Relaxed structures from a DFT study of an adlayer of CH3 on Si-terminated IrSi(011) (axes b < a < c)

They can include metastable forms and reference structures, such as a clean host or a free molecule. Learned potentials proposed many of the starting structures, and made any amorphous part.

A slab (C10H30Ir48Si48), relaxed in rev-vdW-DF2 with the first 48 atoms held:
136
Lattice="13.176 0 0 -5.5698 11.9409 0 0 0 25" pbc="T T F"
Si 6.923 2.416 6
Si -0.296 2.818 6
Si 2.237 5.401 6
Si 8.194 5.803 6
Si -2.449 8.386 6
Si 3.507 8.788 6
Si 6.04 11.371 6
Si -1.179 11.774 6
Ir 0.398 0.6 6.788
Ir 4.62 2.107 6.788
Ir 8.888 3.585 6.788
Ir -0.066 5.092 6.788
Ir 4.201 6.571 6.788
Ir 8.423 8.078 6.788
Ir -0.485 9.556 6.788
Ir 3.737 11.063 6.788
Ir 6.696 0.194 7.05
Ir 10.963 1.672 7.05
Ir 2.009 3.179 7.05
Ir 6.277 4.657 7.05
Ir -2.677 6.164 7.05
Ir 1.59 7.643 7.05
Ir 5.812 9.15 7.05
Ir -3.096 10.628 7.05
Si 2.703 0.961 7.837
Si 8.66 1.364 7.837
Si 11.193 3.947 7.837
Si 3.973 4.349 7.837
Si 6.506 6.932 7.837
Si -0.713 7.334 7.837
Si 1.82 9.917 7.837
Si 7.777 10.319 7.837
Si 12.434 0.724 8.916
Si 5.215 1.126 8.916
Si 7.747 3.709 8.916
Si 0.528 4.111 8.916
Si 3.061 6.694 8.916
Si 9.018 7.096 8.916
Si -1.625 9.68 8.916
Si 4.331 10.082 8.916
Ir 10.131 0.415 9.704
Ir 1.222 1.894 9.704
Ir 5.444 3.401 9.704
Ir 9.712 4.879 9.704
Ir 0.758 6.386 9.704
Ir 5.025 7.864 9.704
Ir -3.929 9.371 9.704
Ir 0.339 10.849 9.704
Ir 7.507 1.498 9.878
Ir -1.367 2.961 9.884
Ir 2.821 4.474 9.94
Ir 7.119 5.941 9.864
Ir -1.866 7.468 9.877
Ir 2.436 8.932 9.884
Ir 6.624 10.445 9.94
Ir -2.254 11.911 9.864
Si 3.498 2.265 10.704
Si 9.52 2.634 10.686
Si -1.185 5.252 10.694
Si 4.829 5.631 10.675
Si 7.301 8.236 10.704
Si 0.147 8.605 10.686
Si 2.618 11.223 10.694
Si -4.544 11.601 10.675
Si 0.134 2.05 11.931
Si 6.048 2.451 11.905
Si 8.615 5.032 11.925
Si 1.36 5.451 11.914
Si 3.937 8.021 11.931
Si -3.325 8.422 11.905
Si -0.758 11.003 11.925
Si 5.163 11.422 11.914
Ir 6.276 4.783 12.423
Ir -3.097 10.754 12.423
Ir 6.818 0.239 12.462
Ir 10.955 1.805 12.48
Ir -2.555 6.21 12.462
Ir 1.582 7.775 12.48
Ir 4.122 1.262 12.682
Ir 8.325 2.783 12.663
Ir 2.067 3.248 12.696
Ir -0.577 4.264 12.699
Ir 3.654 5.761 12.671
Ir 7.925 7.232 12.682
Ir -1.048 8.753 12.663
Ir 5.87 9.218 12.696
Ir 3.226 10.234 12.699
Ir 7.457 11.731 12.671
Si 9.013 0.597 13.601
Si 1.839 0.9 13.626
Si 4.43 3.542 13.579
Si 10.3 3.95 13.598
Si -0.36 6.568 13.601
Si 5.642 6.87 13.626
Si 8.233 9.512 13.579
Si 0.927 9.921 13.598
C 1.625 3.772 14.742
C 5.428 9.742 14.743
H 1.779 4.849 14.879
H 5.583 10.82 14.879
H 0.579 3.531 15.002
H 4.382 9.502 15.002
H 2.272 3.236 15.441
C 4.829 3.319 15.427
H 6.075 9.206 15.442
C 8.632 9.29 15.427
C 9.128 0.641 15.496
C 1.783 0.789 15.517
C 10.112 4.148 15.477
C -0.245 6.611 15.496
C 5.586 6.759 15.517
C 0.74 10.118 15.477
H 5.919 3.414 15.55
H -3.454 9.385 15.55
H 10.134 0.954 15.812
H 4.537 2.313 15.761
H 9.097 3.869 15.796
H 10.3 5.192 15.768
H 5.645 5.7 15.791
H 0.76 6.927 15.812
H 8.34 8.284 15.762
H -0.274 9.835 15.797
H 0.923 11.163 15.768
H -3.727 11.671 15.791
H 0.844 1.201 15.917
H 8.402 1.379 15.874
H -0.47 5.633 15.942
H 4.647 7.172 15.917
H -0.972 7.348 15.875
H 3.331 11.604 15.943
H 2.625 1.309 15.993
H 10.833 3.499 16
H 6.429 7.279 15.993
H 1.463 9.472 16
H 4.333 4.064 16.064
H 8.136 10.035 16.064

A slab (C10H30Ir48Si48), relaxed in rev-vdW-DF2 with the first 48 atoms held:
136
Lattice="13.176 0 0 -5.5698 11.9409 0 0 0 25" pbc="T T F"
Si 6.923 2.416 6
Si -0.296 2.818 6
Si 2.237 5.401 6
Si 8.194 5.803 6
Si -2.449 8.386 6
Si 3.507 8.788 6
Si 6.04 11.371 6
Si -1.179 11.774 6
Ir 0.398 0.6 6.788
Ir 4.62 2.107 6.788
Ir 8.888 3.585 6.788
Ir -0.066 5.092 6.788
Ir 4.201 6.571 6.788
Ir 8.423 8.078 6.788
Ir -0.485 9.556 6.788
Ir 3.737 11.063 6.788
Ir 6.696 0.194 7.05
Ir 10.963 1.672 7.05
Ir 2.009 3.179 7.05
Ir 6.277 4.657 7.05
Ir -2.677 6.164 7.05
Ir 1.59 7.643 7.05
Ir 5.812 9.15 7.05
Ir -3.096 10.628 7.05
Si 2.703 0.961 7.837
Si 8.66 1.364 7.837
Si 11.193 3.947 7.837
Si 3.973 4.349 7.837
Si 6.506 6.932 7.837
Si -0.713 7.334 7.837
Si 1.82 9.917 7.837
Si 7.777 10.319 7.837
Si 12.434 0.724 8.916
Si 5.215 1.126 8.916
Si 7.747 3.709 8.916
Si 0.528 4.111 8.916
Si 3.061 6.694 8.916
Si 9.018 7.096 8.916
Si -1.625 9.68 8.916
Si 4.331 10.082 8.916
Ir 10.131 0.415 9.704
Ir 1.222 1.894 9.704
Ir 5.444 3.401 9.704
Ir 9.712 4.879 9.704
Ir 0.758 6.386 9.704
Ir 5.025 7.864 9.704
Ir -3.929 9.371 9.704
Ir 0.339 10.849 9.704
Ir 7.503 1.499 9.864
Ir 11.794 2.955 9.94
Ir 2.82 4.491 9.884
Ir 7.116 5.944 9.877
Ir -1.87 7.47 9.864
Ir 2.421 8.926 9.94
Ir 6.623 10.461 9.884
Ir -2.257 11.914 9.877
Si 3.491 2.278 10.687
Si 9.505 2.635 10.704
Si -1.183 5.264 10.675
Si 4.819 5.624 10.693
Si 7.294 8.248 10.687
Si 0.133 8.606 10.704
Si 2.62 11.234 10.675
Si -4.553 11.594 10.693
Si 0.12 2.044 11.913
Si 6.047 2.472 11.925
Si 8.596 5.025 11.905
Si 1.36 5.466 11.931
Si 3.923 8.014 11.913
Si -3.326 8.442 11.925
Si -0.777 10.995 11.905
Si 5.163 11.436 11.93
Ir 6.81 0.247 12.423
Ir -2.563 6.217 12.423
Ir 2.132 3.227 12.48
Ir 6.265 4.788 12.461
Ir 5.936 9.198 12.48
Ir -3.107 10.758 12.461
Ir 4.131 1.258 12.665
Ir 11.001 1.753 12.696
Ir 8.332 2.776 12.682
Ir -0.569 4.255 12.672
Ir 3.667 5.757 12.697
Ir 7.935 7.229 12.665
Ir 1.628 7.724 12.696
Ir -1.041 8.747 12.682
Ir 3.234 10.225 12.672
Ir 7.47 11.727 12.697
Si 8.969 0.554 13.626
Si 1.859 0.957 13.601
Si 4.351 3.541 13.599
Si 10.269 4.019 13.579
Si -0.404 6.525 13.626
Si 5.662 6.927 13.601
Si 8.155 9.512 13.599
Si 0.896 9.99 13.579
C 11.662 1.574 14.742
C 2.289 7.544 14.743
H -0.6 2.167 14.879
H 3.203 8.136 14.879
H 11.883 0.524 15.003
H 2.508 6.494 15.003
H 10.904 1.937 15.441
C 9.898 4.287 15.427
H 1.531 7.908 15.442
C 0.524 10.258 15.426
C 8.892 0.456 15.517
C 1.853 1.068 15.497
C 4.604 3.47 15.479
H 9.519 5.313 15.549
C -0.483 6.428 15.517
C 5.657 7.039 15.497
C 8.407 9.438 15.479
H 0.148 11.286 15.549
H 5.556 3.952 15.746
H 7.905 0.068 15.791
H 1.759 2.115 15.822
H 4.619 2.431 15.836
H 9.114 3.593 15.763
H -1.472 6.045 15.79
H 5.548 8.085 15.821
H 8.47 8.397 15.826
H -0.263 9.567 15.762
H -3.84 9.96 15.753
H 1.036 0.48 15.938
H 2.811 0.674 15.873
H 0.281 5.745 15.918
H 4.85 6.44 15.939
H 6.621 6.659 15.871
H 4.089 11.715 15.917
H 9.014 1.438 15.994
H 3.785 4.003 15.989
H -0.359 7.411 15.993
H 7.563 9.928 15.992
H 10.785 4.158 16.064
H 1.409 10.125 16.065

A slab (C10H30Ir48Si48), relaxed in rev-vdW-DF2 with the first 48 atoms held:
136
Lattice="13.176 0 0 -5.5698 11.9409 0 0 0 25" pbc="T T F"
Si 6.923 2.416 6
Si -0.296 2.818 6
Si 2.237 5.401 6
Si 8.194 5.803 6
Si -2.449 8.386 6
Si 3.507 8.788 6
Si 6.04 11.371 6
Si -1.179 11.774 6
Ir 0.398 0.6 6.788
Ir 4.62 2.107 6.788
Ir 8.888 3.585 6.788
Ir -0.066 5.092 6.788
Ir 4.201 6.571 6.788
Ir 8.423 8.078 6.788
Ir -0.485 9.556 6.788
Ir 3.737 11.063 6.788
Ir 6.696 0.194 7.05
Ir 10.963 1.672 7.05
Ir 2.009 3.179 7.05
Ir 6.277 4.657 7.05
Ir -2.677 6.164 7.05
Ir 1.59 7.643 7.05
Ir 5.812 9.15 7.05
Ir -3.096 10.628 7.05
Si 2.703 0.961 7.837
Si 8.66 1.364 7.837
Si 11.193 3.947 7.837
Si 3.973 4.349 7.837
Si 6.506 6.932 7.837
Si -0.713 7.334 7.837
Si 1.82 9.917 7.837
Si 7.777 10.319 7.837
Si 12.434 0.724 8.916
Si 5.215 1.126 8.916
Si 7.747 3.709 8.916
Si 0.528 4.111 8.916
Si 3.061 6.694 8.916
Si 9.018 7.096 8.916
Si -1.625 9.68 8.916
Si 4.331 10.082 8.916
Ir 10.131 0.415 9.704
Ir 1.222 1.894 9.704
Ir 5.444 3.401 9.704
Ir 9.712 4.879 9.704
Ir 0.758 6.386 9.704
Ir 5.025 7.864 9.704
Ir -3.929 9.371 9.704
Ir 0.339 10.849 9.704
Ir 7.503 1.499 9.864
Ir 11.794 2.955 9.94
Ir 2.82 4.491 9.884
Ir 7.116 5.944 9.877
Ir -1.87 7.47 9.864
Ir 2.421 8.926 9.94
Ir 6.623 10.461 9.884
Ir -2.257 11.914 9.877
Si 3.491 2.278 10.687
Si 9.505 2.635 10.705
Si -1.183 5.264 10.675
Si 4.819 5.624 10.693
Si 7.294 8.248 10.687
Si 0.133 8.606 10.704
Si 2.62 11.234 10.675
Si -4.553 11.595 10.693
Si 0.121 2.044 11.913
Si 6.047 2.472 11.925
Si 8.596 5.025 11.905
Si 1.36 5.466 11.931
Si 3.923 8.014 11.914
Si -3.326 8.442 11.925
Si -0.776 10.996 11.905
Si 5.163 11.436 11.93
Ir 6.811 0.247 12.423
Ir -2.563 6.217 12.423
Ir 2.133 3.227 12.481
Ir 6.266 4.788 12.46
Ir 5.935 9.198 12.48
Ir -3.107 10.758 12.46
Ir 4.132 1.259 12.665
Ir 11.001 1.754 12.696
Ir 8.333 2.776 12.683
Ir -0.569 4.255 12.672
Ir 3.667 5.757 12.697
Ir 7.935 7.229 12.665
Ir 1.628 7.724 12.697
Ir -1.041 8.747 12.682
Ir 3.234 10.225 12.671
Ir 7.47 11.728 12.697
Si 8.971 0.554 13.626
Si 1.859 0.956 13.601
Si 4.352 3.541 13.599
Si 10.269 4.02 13.579
Si -0.404 6.526 13.626
Si 5.662 6.927 13.601
Si 8.154 9.512 13.599
Si 0.896 9.99 13.579
C 11.664 1.578 14.742
C 2.288 7.543 14.744
H -0.598 2.171 14.877
H 3.203 8.134 14.879
H 11.886 0.528 15.003
H 2.505 6.493 15.004
H 10.907 1.94 15.441
C 9.9 4.287 15.427
H 1.531 7.909 15.442
C 0.523 10.261 15.426
C 8.899 0.451 15.517
C 1.855 1.065 15.497
C 4.605 3.471 15.479
H 9.514 5.311 15.549
C -0.488 6.434 15.518
C 5.657 7.035 15.497
C 8.404 9.444 15.479
H 0.154 11.29 15.548
H 5.562 3.943 15.744
H -3.808 9.903 15.743
H 7.914 0.058 15.793
H 1.764 2.112 15.824
H 4.609 2.432 15.838
H 9.121 3.589 15.766
H -1.481 6.06 15.789
H 5.569 8.082 15.825
H 8.392 8.406 15.843
H -0.269 9.575 15.76
H 1.038 0.479 15.938
H 2.813 0.668 15.871
H 0.27 5.745 15.923
H 4.837 6.451 15.937
H 6.613 6.634 15.872
H 4.1 11.712 15.912
H 9.017 1.432 15.996
H 3.792 4.014 15.989
H -0.357 7.417 15.991
H 7.599 10.001 15.986
H 10.788 4.164 16.062
H 1.406 10.122 16.066

A slab (C10H30Ir48Si48), relaxed in rev-vdW-DF2 with the first 48 atoms held:
136
Lattice="13.176 0 0 -5.5698 11.9409 0 0 0 25" pbc="T T F"
Si 6.923 2.416 6
Si -0.296 2.818 6
Si 2.237 5.401 6
Si 8.194 5.803 6
Si -2.449 8.386 6
Si 3.507 8.788 6
Si 6.04 11.371 6
Si -1.179 11.774 6
Ir 0.398 0.6 6.788
Ir 4.62 2.107 6.788
Ir 8.888 3.585 6.788
Ir -0.066 5.092 6.788
Ir 4.201 6.571 6.788
Ir 8.423 8.078 6.788
Ir -0.485 9.556 6.788
Ir 3.737 11.063 6.788
Ir 6.696 0.194 7.05
Ir 10.963 1.672 7.05
Ir 2.009 3.179 7.05
Ir 6.277 4.657 7.05
Ir -2.677 6.164 7.05
Ir 1.59 7.643 7.05
Ir 5.812 9.15 7.05
Ir -3.096 10.628 7.05
Si 2.703 0.961 7.837
Si 8.66 1.364 7.837
Si 11.193 3.947 7.837
Si 3.973 4.349 7.837
Si 6.506 6.932 7.837
Si -0.713 7.334 7.837
Si 1.82 9.917 7.837
Si 7.777 10.319 7.837
Si 12.434 0.724 8.916
Si 5.215 1.126 8.916
Si 7.747 3.709 8.916
Si 0.528 4.111 8.916
Si 3.061 6.694 8.916
Si 9.018 7.096 8.916
Si -1.625 9.68 8.916
Si 4.331 10.082 8.916
Ir 10.131 0.415 9.704
Ir 1.222 1.894 9.704
Ir 5.444 3.401 9.704
Ir 9.712 4.879 9.704
Ir 0.758 6.386 9.704
Ir 5.025 7.864 9.704
Ir -3.929 9.371 9.704
Ir 0.339 10.849 9.704
Ir 7.499 1.495 9.863
Ir 2.817 4.485 9.882
Ir 7.116 5.942 9.876
Ir -1.871 7.476 9.87
Ir 2.423 8.926 9.943
Ir 6.619 10.453 9.882
Ir -2.258 11.912 9.871
Ir -1.344 3.012 9.964
Si 3.5 2.268 10.682
Si 9.512 2.633 10.678
Si -1.172 5.294 10.683
Si 4.819 5.621 10.688
Si 7.3 8.24 10.686
Si 0.139 8.605 10.69
Si 2.614 11.233 10.677
Si -4.558 11.589 10.682
Si 0.1 1.979 11.925
Si 6.019 2.445 11.923
Si 8.587 4.981 11.92
Si 1.314 5.395 11.927
Si 3.895 7.973 11.92
Si -3.336 8.399 11.927
Si -0.776 10.991 11.899
Si 5.153 11.37 11.943
Ir 6.822 0.229 12.44
Ir -2.562 6.162 12.405
Ir -3.12 10.729 12.428
Ir 10.906 1.74 12.46
Ir 2.133 3.162 12.453
Ir 6.245 4.765 12.451
Ir 5.923 9.145 12.468
Ir 8.296 2.74 12.649
Ir 4.123 1.226 12.667
Ir 3.629 5.718 12.675
Ir 7.929 7.185 12.657
Ir 1.579 7.665 12.707
Ir -1.05 8.75 12.653
Ir 3.213 10.174 12.653
Ir 7.435 11.691 12.685
Ir -0.599 4.106 12.781
Si 9.02 0.534 13.59
Si 1.84 0.883 13.599
Si 4.342 3.518 13.592
Si 10.254 3.906 13.604
Si -0.482 6.539 13.616
Si 5.638 6.89 13.59
Si 8.133 9.475 13.589
Si 0.887 9.967 13.574
C 0.068 3.797 14.807
C 2.209 7.495 14.763
H 3.142 8.056 14.899
H -0.028 2.719 14.98
H 1.114 4.096 14.973
H 2.388 6.443 15.041
C 9.818 4.11 15.445
H 1.457 7.902 15.445
C 0.659 10.339 15.423
C 9.25 0.457 15.472
C 1.843 0.936 15.499
C 4.586 3.446 15.474
H -0.572 4.327 15.516
C -0.755 6.719 15.489
C 5.612 6.98 15.487
C 8.43 9.396 15.459
H 0.174 11.325 15.495
H 9.437 5.131 15.607
H 9.019 3.403 15.71
H 5.556 3.891 15.739
H -0.91 7.79 15.691
H -3.666 9.483 15.658
H 10.052 1.14 15.785
H 4.561 2.407 15.833
H -1.683 6.198 15.756
H 5.541 8.025 15.823
H 3.95 11.375 15.777
H 2.571 0.189 15.854
H 0.856 0.678 15.91
H 2.139 1.924 15.875
H 4.776 6.408 15.911
H 6.554 6.554 15.87
H 8.068 8.447 15.879
H 0.028 9.603 15.939
H 1.63 10.395 15.935
H 8.317 0.742 15.983
H 3.791 4.013 15.986
H 7.915 10.228 15.964
H 10.672 3.935 16.115
H 0.06 6.356 16.129

A slab (C12H36Ir48Si48), relaxed in rev-vdW-DF2 with the first 48 atoms held:
144
Lattice="13.176 0 0 -5.5698 11.9409 0 0 0 25" pbc="T T F"
Si 6.923 2.416 6
Si -0.296 2.818 6
Si 2.237 5.401 6
Si 8.194 5.803 6
Si -2.449 8.386 6
Si 3.507 8.788 6
Si 6.04 11.371 6
Si -1.179 11.774 6
Ir 0.398 0.6 6.788
Ir 4.62 2.107 6.788
Ir 8.888 3.585 6.788
Ir -0.066 5.092 6.788
Ir 4.201 6.571 6.788
Ir 8.423 8.078 6.788
Ir -0.485 9.556 6.788
Ir 3.737 11.063 6.788
Ir 6.696 0.194 7.05
Ir 10.963 1.672 7.05
Ir 2.009 3.179 7.05
Ir 6.277 4.657 7.05
Ir -2.677 6.164 7.05
Ir 1.59 7.643 7.05
Ir 5.812 9.15 7.05
Ir -3.096 10.628 7.05
Si 2.703 0.961 7.837
Si 8.66 1.364 7.837
Si 11.193 3.947 7.837
Si 3.973 4.349 7.837
Si 6.506 6.932 7.837
Si -0.713 7.334 7.837
Si 1.82 9.917 7.837
Si 7.777 10.319 7.837
Si 12.434 0.724 8.916
Si 5.215 1.126 8.916
Si 7.747 3.709 8.916
Si 0.528 4.111 8.916
Si 3.061 6.694 8.916
Si 9.018 7.096 8.916
Si -1.625 9.68 8.916
Si 4.331 10.082 8.916
Ir 10.131 0.415 9.704
Ir 1.222 1.894 9.704
Ir 5.444 3.401 9.704
Ir 9.712 4.879 9.704
Ir 0.758 6.386 9.704
Ir 5.025 7.864 9.704
Ir -3.929 9.371 9.704
Ir 0.339 10.849 9.704
Ir 7.507 1.482 9.936
Ir -1.371 2.953 9.864
Ir 2.821 4.468 9.936
Ir 7.118 5.938 9.865
Ir -1.866 7.453 9.936
Ir 2.432 8.923 9.864
Ir 6.624 10.438 9.936
Ir -2.255 11.908 9.865
Si 3.501 2.257 10.701
Si 9.519 2.64 10.664
Si -1.185 5.242 10.701
Si 4.832 5.625 10.664
Si 7.304 8.227 10.701
Si 0.146 8.611 10.664
Si 2.618 11.212 10.701
Si -4.54 11.596 10.664
Si 0.121 2.047 11.91
Si 6.043 2.441 11.885
Si 8.61 5.032 11.91
Si 1.357 5.426 11.885
Si 3.924 8.018 11.91
Si -3.33 8.411 11.885
Si -0.763 11.003 11.91
Si 5.16 11.397 11.885
Ir 10.961 1.783 12.422
Ir 6.275 4.768 12.422
Ir 1.589 7.753 12.422
Ir -3.098 10.739 12.422
Ir 8.33 2.768 12.648
Ir 3.644 5.753 12.647
Ir -1.042 8.738 12.647
Ir 7.447 11.723 12.647
Ir 6.728 0.243 12.666
Ir 4.097 1.285 12.695
Ir 2.042 3.229 12.667
Ir -0.59 4.27 12.695
Ir -2.645 6.214 12.666
Ir 7.9 7.255 12.695
Ir 5.845 9.199 12.667
Ir 3.214 10.24 12.695
Si 9.083 0.586 13.579
Si 1.818 0.884 13.615
Si 4.396 3.572 13.579
Si 10.308 3.868 13.615
Si -0.29 6.556 13.579
Si 5.621 6.854 13.615
Si 8.199 9.542 13.579
Si 0.935 9.839 13.615
C 6.239 0.735 14.701
C 1.553 3.721 14.702
C 10.042 6.705 14.701
C 5.356 9.692 14.702
H 5.175 0.531 14.926
H 6.434 1.8 14.859
H 0.489 3.517 14.927
H 1.747 4.787 14.86
H 8.978 6.502 14.926
H -2.939 7.771 14.859
H 4.292 9.487 14.927
H 5.551 10.757 14.86
H 6.835 0.165 15.414
H 2.15 3.151 15.414
H -2.537 6.135 15.414
H 5.953 9.122 15.414
C 9.312 0.532 15.47
C 1.797 0.777 15.509
C 4.627 3.517 15.47
C 10.288 3.761 15.509
C -0.061 6.502 15.47
C 5.6 6.748 15.509
C 8.43 9.488 15.47
C 0.915 9.732 15.509
H 10.377 0.651 15.715
H 5.692 3.637 15.714
H 1.004 6.622 15.715
H -3.681 9.608 15.714
H 10.423 2.71 15.78
H 5.736 5.696 15.78
H 1.05 8.68 15.78
H -3.637 11.667 15.78
H 0.844 1.13 15.933
H 4.29 2.559 15.888
H 9.336 4.114 15.934
H -0.398 5.545 15.888
H 4.647 7.1 15.933
H 8.093 8.53 15.888
H -0.037 10.085 15.934
H 3.405 11.515 15.888
H 2.617 1.347 15.967
H 8.751 1.346 15.95
H 4.065 4.33 15.951
H 11.109 4.33 15.967
H -0.622 7.316 15.95
H 6.42 7.317 15.967
H 1.736 10.301 15.967
H 7.868 10.301 15.951

A slab (C12H36Ir48Si48), relaxed in rev-vdW-DF2 with the first 48 atoms held:
144
Lattice="13.176 0 0 -5.5698 11.9409 0 0 0 25" pbc="T T F"
Si 6.923 2.416 6
Si -0.296 2.818 6
Si 2.237 5.401 6
Si 8.194 5.803 6
Si -2.449 8.386 6
Si 3.507 8.788 6
Si 6.04 11.371 6
Si -1.179 11.774 6
Ir 0.398 0.6 6.788
Ir 4.62 2.107 6.788
Ir 8.888 3.585 6.788
Ir -0.066 5.092 6.788
Ir 4.201 6.571 6.788
Ir 8.423 8.078 6.788
Ir -0.485 9.556 6.788
Ir 3.737 11.063 6.788
Ir 6.696 0.194 7.05
Ir 10.963 1.672 7.05
Ir 2.009 3.179 7.05
Ir 6.277 4.657 7.05
Ir -2.677 6.164 7.05
Ir 1.59 7.643 7.05
Ir 5.812 9.15 7.05
Ir -3.096 10.628 7.05
Si 2.703 0.961 7.837
Si 8.66 1.364 7.837
Si 11.193 3.947 7.837
Si 3.973 4.349 7.837
Si 6.506 6.932 7.837
Si -0.713 7.334 7.837
Si 1.82 9.917 7.837
Si 7.777 10.319 7.837
Si 12.434 0.724 8.916
Si 5.215 1.126 8.916
Si 7.747 3.709 8.916
Si 0.528 4.111 8.916
Si 3.061 6.694 8.916
Si 9.018 7.096 8.916
Si -1.625 9.68 8.916
Si 4.331 10.082 8.916
Ir 10.131 0.415 9.704
Ir 1.222 1.894 9.704
Ir 5.444 3.401 9.704
Ir 9.712 4.879 9.704
Ir 0.758 6.386 9.704
Ir 5.025 7.864 9.704
Ir -3.929 9.371 9.704
Ir 0.339 10.849 9.704
Ir 7.509 1.481 9.937
Ir 11.796 2.956 9.928
Ir 2.816 4.479 9.877
Ir 7.119 5.944 9.876
Ir -1.87 7.458 9.925
Ir 2.432 8.925 9.864
Ir 6.626 10.448 9.946
Ir -2.252 11.91 9.87
Si 3.498 2.265 10.684
Si 9.519 2.64 10.688
Si -1.194 5.264 10.693
Si 4.822 5.626 10.672
Si 7.297 8.235 10.705
Si 0.148 8.61 10.661
Si 2.621 11.213 10.703
Si -4.531 11.59 10.673
Si 0.113 2.042 11.89
Si 6.044 2.445 11.894
Si 8.601 5.046 11.905
Si 1.355 5.416 11.899
Si 3.932 8.015 11.909
Si -3.336 8.429 11.881
Si -0.761 10.975 11.901
Si 5.157 11.421 11.895
Ir 6.263 4.762 12.427
Ir 1.593 7.746 12.411
Ir 2.115 3.207 12.457
Ir -3.091 10.744 12.45
Ir 8.33 2.753 12.65
Ir -1.036 8.717 12.648
Ir 6.711 0.234 12.662
Ir 4.108 1.268 12.675
Ir 11.015 1.741 12.671
Ir -0.597 4.247 12.664
Ir 3.635 5.757 12.66
Ir -2.632 6.247 12.665
Ir 7.894 7.263 12.702
Ir 5.843 9.212 12.68
Ir 3.206 10.236 12.696
Ir 7.477 11.712 12.655
Si 9.031 0.56 13.636
Si 1.841 0.945 13.586
Si 4.312 3.574 13.583
Si 10.229 3.969 13.612
Si -0.249 6.507 13.566
Si 5.622 6.847 13.622
Si 8.204 9.535 13.593
Si 0.934 9.822 13.612
C 6.09 0.721 14.67
C 11.819 1.657 14.674
H -0.452 2.277 14.742
C -2.964 6.873 14.701
C 5.325 9.669 14.715
H 5 0.579 14.823
H -2.692 7.931 14.81
H 12.096 0.625 14.947
H 6.334 1.769 14.878
H 4.279 9.394 14.946
H 5.443 10.745 14.88
H 9.147 6.766 14.967
H 6.585 0.09 15.409
H 11.102 2.018 15.412
C 0.117 6.232 15.415
H -2.38 6.284 15.412
H 5.965 9.142 15.426
C 9.055 0.419 15.54
C 1.817 1.058 15.487
C 4.409 3.531 15.481
C 9.818 4.009 15.471
H 1.211 6.206 15.537
C 5.64 6.727 15.516
C 8.469 9.601 15.479
C 0.812 9.653 15.5
H 9.009 4.737 15.627
H -0.285 5.258 15.734
H 0.992 8.596 15.728
H -3.657 9.859 15.68
H 1.773 2.108 15.807
H 9.441 3.03 15.789
H 5.445 3.632 15.833
H 5.767 5.67 15.774
H 3.032 11.406 15.834
H 0.968 0.519 15.925
H 2.746 0.611 15.878
H 4.003 2.589 15.87
H 3.817 4.365 15.89
H 6.484 7.284 15.949
H -0.194 9.921 15.859
H 7.837 10.387 15.918
H 10.067 0.438 15.956
H 8.475 1.23 16.004
H 4.707 7.09 15.973
H 8.24 8.649 15.977
H 10.664 4.285 16.119
H -0.296 7.014 16.067
H 1.55 10.242 16.06
